Relaxed point defects in Cu2CdGeTe3S (Cm)

Each is one defect in a periodic cell, named by the atoms that it adds and removes. Nearby atoms may have rearranged, and its site needn't be the most stable one. Unless it was free, the lattice is the bulk crystal's, which may come from another functional.

Cd in place of one Ge atom (Cd7Cu12Ge5S6Te18, charge -2), loosely relaxed in r2SCAN+rVV10:
48
Lattice="4.1187 8.4769 -5.7655 4.3263 8.4769 5.7632 8.445 -8.4769 -0.0023" pbc="T T T"
S 4.229 8.463 -4.684
S 8.249 4.195 -4.557
Cd 6.19 8.494 -3.151
Cd 10.745 0.027 -3.113
Cd 10.374 4.147 -3.075
Ge 6.484 4.246 -3.07
Te 2.143 2.05 -1.483
Te 10.508 6.44 -1.484
Te 10.494 10.527 -1.462
Te 6.334 -2.196 -1.375
Te 6.353 2.226 -1.414
Te 6.305 6.27 -1.415
Te 14.735 6.264 -1.396
Te 6.313 10.699 -1.398
Te 10.577 -2.072 -1.31
Te 10.56 2.095 -1.289
Cu 8.484 -6.554 -0.063
Cu 12.614 10.789 -0.06
Cu 4.197 -2.354 0.015
Cu 4.222 2.29 -0.022
Cu 12.58 6.146 -0.025
Cu 8.42 6.569 -0.015
Cu 8.409 10.377 0.014
Cu 8.44 15.002 -0.048
Cu 8.45 -1.959 0.055
Cu 8.425 1.907 0.051
Cu 12.671 2.375 0.07
Cu 4.223 6.081 0.069
Te 12.778 8.475 1.049
Te 4.487 -0.018 1.134
Te 4.482 8.462 1.116
Te 8.703 12.707 1.117
Te 8.652 -4.291 1.169
S 8.376 -0.026 1.23
Te 8.688 4.269 1.153
S 8.363 8.46 1.221
S 4.138 4.155 1.256
S 12.613 4.283 1.272
Cd 10.536 0.005 2.644
Cd 6.299 4.268 2.623
Cd 10.532 8.477 2.622
Ge 6.596 0.009 2.694
Ge 2.337 4.236 2.71
Ge 10.812 4.277 2.713
Cd 14.772 4.339 2.689
Ge 6.584 8.485 2.685
Te 10.66 2.236 4.348
Te 6.453 6.463 4.315

Ge in place of one S atom (Cd6Cu12Ge7S5Te18, charge -2), relaxed in r2SCAN+rVV10:
48
Lattice="4.1187 8.4769 -5.7655 4.3263 8.4769 5.7632 8.445 -8.4769 -0.0023" pbc="T T T"
Ge 4.129 8.462 -4.883
S 8.259 4.197 -4.517
Ge 10.878 0.019 -3.183
Cd 6.032 8.507 -3.173
Cd 10.412 4.175 -3.088
Ge 6.482 4.262 -3.036
Te 2.158 2.086 -1.473
Te 6.293 -2.213 -1.374
Te 10.545 -1.973 -1.448
Te 10.529 1.976 -1.401
Te 6.314 2.235 -1.382
Te 14.778 6.223 -1.383
Te 6.313 6.284 -1.394
Te 10.552 6.449 -1.438
Te 10.56 10.511 -1.425
Te 6.36 10.694 -1.372
Cu 8.47 -6.395 -0.094
Cu 8.447 -1.847 -0.024
Cu 8.418 1.895 0.011
Cu 12.647 2.334 -0.007
Cu 4.176 6.132 0.004
Cu 12.635 6.169 0.019
Cu 8.429 6.573 -0.012
Cu 8.464 10.28 0.013
Cu 12.685 10.759 0.007
Cu 8.45 14.817 -0.044
Cu 4.191 -2.323 0.085
Cu 4.206 2.309 0.059
Te 8.623 -4.168 1.096
Te 8.662 4.246 1.082
Te 4.474 8.47 1.142
Te 8.725 12.601 1.129
Te 4.472 0.005 1.229
S 12.564 4.236 1.235
Te 12.868 8.471 1.201
S 8.427 0.006 1.25
S 4.091 4.23 1.261
S 8.376 8.416 1.267
Cd 6.285 4.24 2.608
Cd 14.75 4.326 2.599
Ge 6.628 0.005 2.694
Cd 10.561 -0.015 2.711
Ge 2.273 4.221 2.71
Ge 10.75 4.263 2.685
Ge 6.578 8.479 2.718
Cd 10.525 8.486 2.687
Te 10.685 2.254 4.34
Te 6.468 6.43 4.329

Ge in place of one Te atom (Cd6Cu12Ge7S6Te17, charge -2), loosely relaxed in r2SCAN+rVV10:
48
Lattice="4.1187 8.4769 -5.7655 4.3263 8.4769 5.7632 8.445 -8.4769 -0.0023" pbc="T T T"
S 12.471 -0.068 -4.533
S 8.196 4.236 -4.533
Cd 6.536 8.169 -3.567
Cd 10.398 4.252 -3.153
Ge 10.676 -0.035 -3.099
Ge 6.458 4.219 -3.023
Te 6.409 10.477 -1.691
Te 10.55 2.007 -1.464
Te 10.55 6.475 -1.478
Te 10.535 10.446 -1.464
Te 10.439 -2.041 -1.427
Te 2.078 2.013 -1.394
Te 14.738 6.21 -1.44
Te 6.269 6.295 -1.438
Te 6.346 2.258 -1.346
Te 5.988 -1.822 -0.899
Cu 12.781 2.196 -0.208
Cu 8.382 10.326 -0.055
Cu 8.379 -6.611 0.036
Cu 4.203 2.271 0.034
Cu 4.135 6.123 -0.032
Cu 12.617 6.062 -0.01
Cu 8.419 6.541 -0.037
Cu 12.632 10.789 -0.023
Cu 8.36 14.981 0.015
Cu 8.359 -1.814 0.094
Cu 8.489 1.94 0.064
Cu 3.803 -2.098 0.467
Ge 4.704 0.105 0.859
Te 8.712 -4.232 1.101
S 12.664 4.058 1.069
Te 4.473 8.446 1.121
Te 12.848 8.419 1.112
Te 8.671 12.65 1.128
S 4.176 4.215 1.206
Te 8.783 4.281 1.179
S 8.385 8.434 1.229
S 8.521 0.063 1.356
Ge 6.53 -0.009 2.537
Cd 6.379 4.195 2.62
Cd 14.696 4.214 2.587
Ge 2.389 4.196 2.665
Ge 11.016 4.615 2.742
Ge 6.588 8.476 2.693
Cd 10.509 8.48 2.74
Cd 10.641 0.121 2.812
Te 6.357 6.438 4.33
Te 10.667 2.412 4.358

Ge in place of one Cu atom (Cd6Cu11Ge7S6Te18, charge +3), relaxed in r2SCAN+rVV10:
48
Lattice="4.1187 8.4769 -5.7655 4.3263 8.4769 5.7632 8.445 -8.4769 -0.0023" pbc="T T T"
S 12.493 -0.037 -4.53
S 8.22 4.213 -4.505
Ge 6.44 4.241 -3.05
Cd 6.306 8.436 -3.087
Ge 10.61 0.062 -3.013
Cd 10.307 4.254 -3.045
Te 2.286 2.075 -1.508
Te 6.273 -2.205 -1.389
Te 10.569 -1.988 -1.413
Te 10.522 2.048 -1.357
Te 6.324 2.206 -1.424
Te 6.297 6.234 -1.388
Te 14.727 6.224 -1.404
Te 10.549 6.485 -1.398
Te 10.574 10.516 -1.41
Te 6.351 10.669 -1.423
Ge 8.485 -6.519 -0.087
Cu 8.411 -1.841 -0.084
Cu 4.167 -2.368 0.042
Cu 8.393 1.872 0.046
Cu 12.68 2.307 -0.025
Cu 4.188 6.133 0.026
Cu 12.619 6.115 0.021
Cu 8.419 6.562 -0.001
Cu 8.456 10.364 -0.004
Cu 8.42 15.059 -0.037
Cu 4.274 2.303 0.088
Cu 12.631 10.769 0.083
Te 4.515 -0.039 1.12
Te 8.703 4.224 1.111
Te 12.899 8.437 1.12
Te 4.475 8.477 1.101
Te 8.698 12.727 1.092
Te 8.657 -4.157 1.192
S 4.156 4.229 1.235
S 12.598 4.192 1.205
S 8.357 8.463 1.216
S 8.388 -0.038 1.264
Cd 10.567 -0.094 2.614
Cd 6.323 4.25 2.641
Ge 10.827 4.339 2.646
Cd 14.741 4.386 2.553
Ge 6.575 8.404 2.644
Cd 10.51 8.47 2.641
Ge 6.598 0.007 2.715
Ge 2.438 4.211 2.736
Te 10.543 2.234 4.292
Te 6.437 6.464 4.354

Ge in place of one Cd atom (Cd5Cu12Ge7S6Te18, charge +2), loosely relaxed in r2SCAN+rVV10:
48
Lattice="4.1187 8.4769 -5.7655 4.3263 8.4769 5.7632 8.445 -8.4769 -0.0023" pbc="T T T"
S 8.268 4.218 -4.553
S 4.165 8.457 -4.482
Ge 6.465 4.219 -3.139
Cd 10.432 4.248 -3.127
Ge 6.163 8.489 -3.071
Ge 10.718 0.023 -2.997
Te 6.305 6.318 -1.478
Te 6.306 10.65 -1.474
Te 6.342 -2.188 -1.417
Te 10.565 -2.02 -1.41
Te 2.083 2.033 -1.435
Te 10.521 2.052 -1.39
Te 6.333 2.243 -1.419
Te 14.78 6.226 -1.365
Te 10.556 6.466 -1.423
Te 10.543 10.506 -1.415
Cu 8.44 -6.61 0.035
Cu 4.218 -2.325 0.006
Cu 8.443 -1.914 0
Cu 8.4 1.895 0.031
Cu 4.19 2.308 -0.015
Cu 12.654 2.319 -0.008
Cu 12.633 6.146 0.033
Cu 4.225 6.15 0.003
Cu 8.41 6.581 -0.032
Cu 8.392 10.34 -0.045
Cu 12.658 10.792 -0.005
Cu 8.481 15.071 0.012
Te 8.704 -4.245 1.107
Te 8.683 4.24 1.099
Te 4.465 8.475 1.133
Te 12.984 8.477 1.132
Te 8.674 12.697 1.071
Te 4.332 -0.002 1.165
S 8.335 -0.025 1.231
S 4.18 4.217 1.197
S 12.577 4.225 1.237
S 8.356 8.46 1.223
Cd 6.32 4.24 2.645
Ge 2.386 4.273 2.644
Cd 14.748 4.253 2.631
Cd 10.534 8.491 2.612
Ge 6.571 0.01 2.716
Cd 10.507 -0.028 2.653
Ge 10.793 4.24 2.704
Ge 6.581 8.49 2.692
Te 6.45 6.463 4.317
Te 10.664 2.21 4.36

Cd in place of one Cu atom (Cd13Cu23Ge12S12Te36, charge +1), relaxed in r2SCAN+rVV10:
96
Lattice="-12.7713 0 -5.7609 0.2075 -8.4769 11.5288 0.2075 8.4769 11.5288" pbc="T T T"
Cd -10.598 -0.03 -3.026
Te -10.539 -2.266 -1.379
Te -10.579 2.226 -1.391
Cu -8.441 -1.916 0.016
Cu -8.494 1.895 0.05
Te -12.42 -0.002 1.132
Te -3.973 0.004 1.115
S -8.536 -0.019 1.252
S -0.06 -0.165 1.387
Cd -10.571 -4.152 2.579
Ge -10.318 0.006 2.705
Cd -6.371 0.002 2.657
Cd -10.593 4.22 2.657
Ge -1.924 -0.023 2.756
Te -10.239 -6.436 4.213
Te -6.222 -2.221 4.343
Te -10.447 -2.009 4.351
Te -2.022 -2.038 4.371
Te -10.442 2.008 4.364
Te -2.015 2.001 4.386
Te -6.225 2.216 4.355
Te -10.445 6.449 4.364
Cu -8.253 -6.15 5.816
Cu -8.344 -2.322 5.769
Cu 0.093 -2.32 5.771
Cu -4.139 -1.909 5.776
Cu -4.15 1.899 5.806
Cu -8.343 2.323 5.776
Cu 0.083 2.331 5.796
Cu -8.347 6.128 5.783
Te -3.883 -4.233 6.877
Te -8.087 -0.002 6.889
Te -12.309 4.223 6.897
Te -3.872 4.238 6.889
S -8.412 -4.229 6.996
S 0.021 -4.238 6.978
Te -12.327 -4.061 7.014
S -4.207 -0.014 7.015
S -8.418 4.225 7.007
S 0.02 4.249 7.004
Cd -6.253 -4.246 8.433
Ge -1.768 -4.175 8.418
Cd -10.469 -0.003 8.426
Cd -2.043 0.006 8.421
Cd -6.261 4.228 8.426
Ge -10.155 -4.238 8.5
Ge -5.991 -0.008 8.47
Ge -10.201 4.228 8.463
Ge -1.767 4.229 8.458
Te -2.11 -6.255 9.97
Te -6.173 -6.47 10.136
Te -10.331 -2.223 10.131
Te -1.897 -2.218 10.134
Te -6.119 -2.023 10.114
Te -6.109 2.004 10.119
Te -10.333 2.22 10.115
Te -1.896 2.226 10.114
Te -1.894 6.239 10.119
Te -6.121 6.461 10.112
Cd 0.2 -6.557 11.474
Cu -4.028 -2.321 11.548
Cu -8.236 -1.917 11.539
Cu 0.203 -1.809 11.517
Cu -8.236 1.898 11.529
Cu 0.2 1.919 11.531
Cu -12.456 2.333 11.526
Cu -4.015 2.335 11.536
Cu -4.023 6.148 11.535
Cu 0.204 6.528 11.531
Cu -4.107 -6.13 11.595
Te -12.195 0.007 12.639
Te -3.757 0.008 12.645
Te -7.95 4.229 12.633
Te -7.996 -4.241 12.657
S -4.11 -4.216 12.79
S -8.299 -0.01 12.753
S 0.133 0.045 12.792
S -4.084 4.242 12.762
Ge -5.902 -4.243 14.241
Ge -10.081 -0.062 14.19
Cd -6.143 -0.013 14.182
Ge -1.664 0.006 14.229
Ge -5.864 4.245 14.223
Cd -1.931 4.229 14.181
Cd -1.998 -4.239 14.258
Te -6.019 -2.229 15.884
Te -1.8 -1.996 15.896
Te -1.782 2.011 15.884
Te -5.973 2.221 15.863
Cu 0.306 -2.328 17.298
Cu -3.925 -1.914 17.304
Cu -3.901 1.908 17.305
Te -7.872 -0.013 18.422
S -4.01 -0.003 18.517
Cd -1.834 -0.09 19.883
Ge -5.772 0.001 20.004

One Cu vacancy (Cd12Cu23Ge12S12Te36, charge -1), relaxed in r2SCAN+rVV10:
95
Lattice="-12.7713 0 -5.7609 0.2075 -8.4769 11.5288 0.2075 8.4769 11.5288" pbc="T T T"
Cd -10.764 0.01 -3.142
Te -10.557 -2.214 -1.418
Te -10.537 2.245 -1.447
Cu -8.451 -1.914 0.001
Cu -8.444 1.911 -0.007
Cu -12.663 2.338 -0.011
Te -12.408 0.005 1.107
Te -3.965 0.016 1.12
S -8.524 0.001 1.221
S -0.133 -0.004 1.231
Cd -6.355 0.004 2.631
Cd -10.583 4.251 2.649
Cd -10.602 -4.333 2.744
Ge -10.306 -0.012 2.688
Ge -1.844 -0.04 2.687
Te -6.23 -2.216 4.34
Te -10.461 -2.014 4.348
Te -10.442 2.011 4.336
Te -1.993 1.996 4.328
Te -6.223 2.234 4.333
Te -10.457 6.469 4.34
Te -2.009 -2.035 4.36
Te -10.619 -6.527 4.46
Cu -8.442 -6.125 5.724
Cu 0.094 -2.352 5.793
Cu -8.354 -2.325 5.768
Cu -4.131 -1.908 5.769
Cu -4.119 1.905 5.754
Cu -8.345 2.343 5.764
Cu -8.356 6.163 5.773
Te -12.255 -4.302 6.789
Te -3.89 -4.239 6.881
Te -8.097 0.009 6.88
Te -12.322 4.215 6.889
Te -3.872 4.232 6.881
S 0.009 -4.25 7.03
S -8.422 -4.233 7.001
S -4.205 0.003 6.992
S -8.429 4.248 6.998
S 0.02 4.238 6.991
Ge -10.239 -4.203 8.428
Cd -6.274 -4.249 8.424
Cd -10.489 0.002 8.421
Cd -2.034 0.007 8.401
Cd -6.263 4.24 8.41
Ge -1.799 -4.263 8.474
Ge -5.99 0.008 8.454
Ge -10.217 4.244 8.465
Ge -1.765 4.257 8.456
Te -6.082 -6.475 10.125
Te -10.336 -2.215 10.119
Te -1.889 -2.212 10.092
Te -6.12 -2.008 10.105
Te -6.122 2.019 10.114
Te -10.356 2.227 10.118
Te -1.898 2.231 10.102
Te -1.884 6.267 10.112
Te -6.12 6.459 10.106
Te -1.737 -6.186 10.179
Cu -3.93 -6.124 11.479
Cu -4.012 -2.33 11.522
Cu -8.238 -1.902 11.536
Cu -8.251 1.923 11.545
Cu 0.204 1.883 11.524
Cu -4.018 2.329 11.535
Cu -4.014 6.158 11.534
Cu 0.198 -1.934 11.569
Cu 0.205 6.561 11.574
Te -7.976 -4.237 12.642
Te -12.212 -0.006 12.674
Te -3.776 -0.001 12.656
Te -8.021 4.246 12.681
S -4.073 -4.238 12.75
S -8.321 0.008 12.766
S 0.116 -0.009 12.768
S -4.105 4.243 12.759
Cd -1.849 -4.274 14.106
Ge -5.86 -4.225 14.21
Cd -6.169 0.009 14.19
Ge -1.668 -0.011 14.229
Ge -5.893 4.238 14.224
Cd -1.944 4.223 14.187
Ge -10.099 0.054 14.256
Te -1.79 -2.051 15.848
Te -6.014 -2.223 15.885
Te -1.809 1.996 15.89
Te -6.06 2.233 15.889
Cu 0.304 -2.324 17.296
Cu -3.906 -1.908 17.296
Cu -3.951 1.896 17.31
Cu 0.296 2.325 17.315
Te -7.9 0.023 18.409
S -3.977 -0.009 18.547
Ge -5.789 0 19.977
Cd -1.825 0.094 20.016

Cu in place of one Cd atom (Cd11Cu25Ge12S12Te36, charge -1), relaxed in r2SCAN+rVV10:
96
Lattice="-12.7713 0 -5.7609 0.2075 -8.4769 11.5288 0.2075 8.4769 11.5288" pbc="T T T"
S -12.69 0.002 -4.414
Cu -10.772 -0.012 -3.127
Te -10.564 2.035 -1.551
Te -10.564 -2.046 -1.54
Cu -12.595 -2.353 -0.027
Cu -8.514 -1.892 -0.044
Cu -8.516 1.887 -0.046
Cu -12.589 2.348 -0.028
Te -12.411 -0.002 1.117
Te -3.918 -0.001 1.139
S -8.521 -0.002 1.234
Cd -6.344 -0.011 2.638
Cd -10.59 -4.253 2.655
Ge -10.306 0 2.694
Ge -1.774 0 2.697
Cd -10.585 4.236 2.654
Te -6.224 -2.23 4.349
Te -10.445 -2.021 4.344
Te -6.224 2.22 4.341
Te -10.462 6.458 4.344
Te -10.46 -6.461 4.354
Te -1.974 -2.004 4.361
Te -10.445 2.018 4.354
Te -1.976 2.001 4.37
Cu -8.363 -6.201 5.816
Cu -8.348 -2.335 5.776
Cu -12.561 -1.919 5.781
Cu -4.114 -1.916 5.762
Cu -4.12 1.913 5.769
Cu -8.344 2.324 5.777
Cu -8.375 6.189 5.814
Cu -12.555 6.617 5.837
Te -12.308 -4.253 6.898
Te -3.868 -4.241 6.899
Te -8.095 -0.004 6.898
Te -12.311 4.249 6.897
Te -3.865 4.239 6.902
S -8.432 -4.251 6.997
S 0.037 -4.241 6.983
S -4.197 -0.004 6.992
S -8.437 4.243 7
S 0.037 4.235 6.985
Cd -6.279 -4.267 8.424
Cd -2.03 -0.009 8.416
Cd -6.28 4.251 8.423
Ge -10.205 -4.318 8.482
Ge -1.743 -4.251 8.458
Cd -10.487 -0.011 8.452
Ge -5.98 0 8.458
Ge -10.213 4.309 8.483
Ge -1.741 4.251 8.463
Te -6.129 -6.488 10.125
Te -1.876 -6.264 10.126
Te -10.344 -2.27 10.114
Te -1.891 -2.234 10.118
Te -6.12 -2.016 10.106
Te -6.123 2.013 10.118
Te -1.891 2.228 10.11
Te -10.343 2.257 10.106
Te -1.874 6.259 10.142
Te -6.129 6.483 10.119
Cu -4.014 -6.159 11.532
Cu -4.019 -2.327 11.533
Cu -8.243 -1.922 11.537
Cu -8.249 1.917 11.542
Cu 0.207 1.918 11.546
Cu -4.016 2.325 11.535
Cu -4.018 6.156 11.538
Cu 0.21 -6.615 11.592
Te -8.003 -4.262 12.633
Te -8.011 4.259 12.635
Te -12.232 -0.003 12.657
Te -3.773 -0.001 12.656
S -4.101 -4.24 12.76
S -8.334 -0.004 12.757
S 0.128 -0.001 12.766
S -4.101 4.238 12.763
Cd -1.938 -4.267 14.187
Ge -5.894 -4.233 14.221
Ge -10.12 0.002 14.229
Cd -6.177 -0.013 14.188
Ge -1.659 0.002 14.226
Ge -5.898 4.228 14.219
Cd -1.94 4.243 14.195
Te -6.048 -2.224 15.898
Te -1.801 -2.019 15.871
Te -1.816 2.009 15.893
Te -6.052 2.214 15.885
Cu 0.305 -2.332 17.291
Cu -3.922 -1.918 17.296
Cu -3.955 1.907 17.319
Cu 0.306 2.32 17.291
S -4.038 -0.008 18.53
Te -8.085 -0.004 18.556
Cd -1.874 -0.009 19.949
Ge -5.862 -0.002 19.962
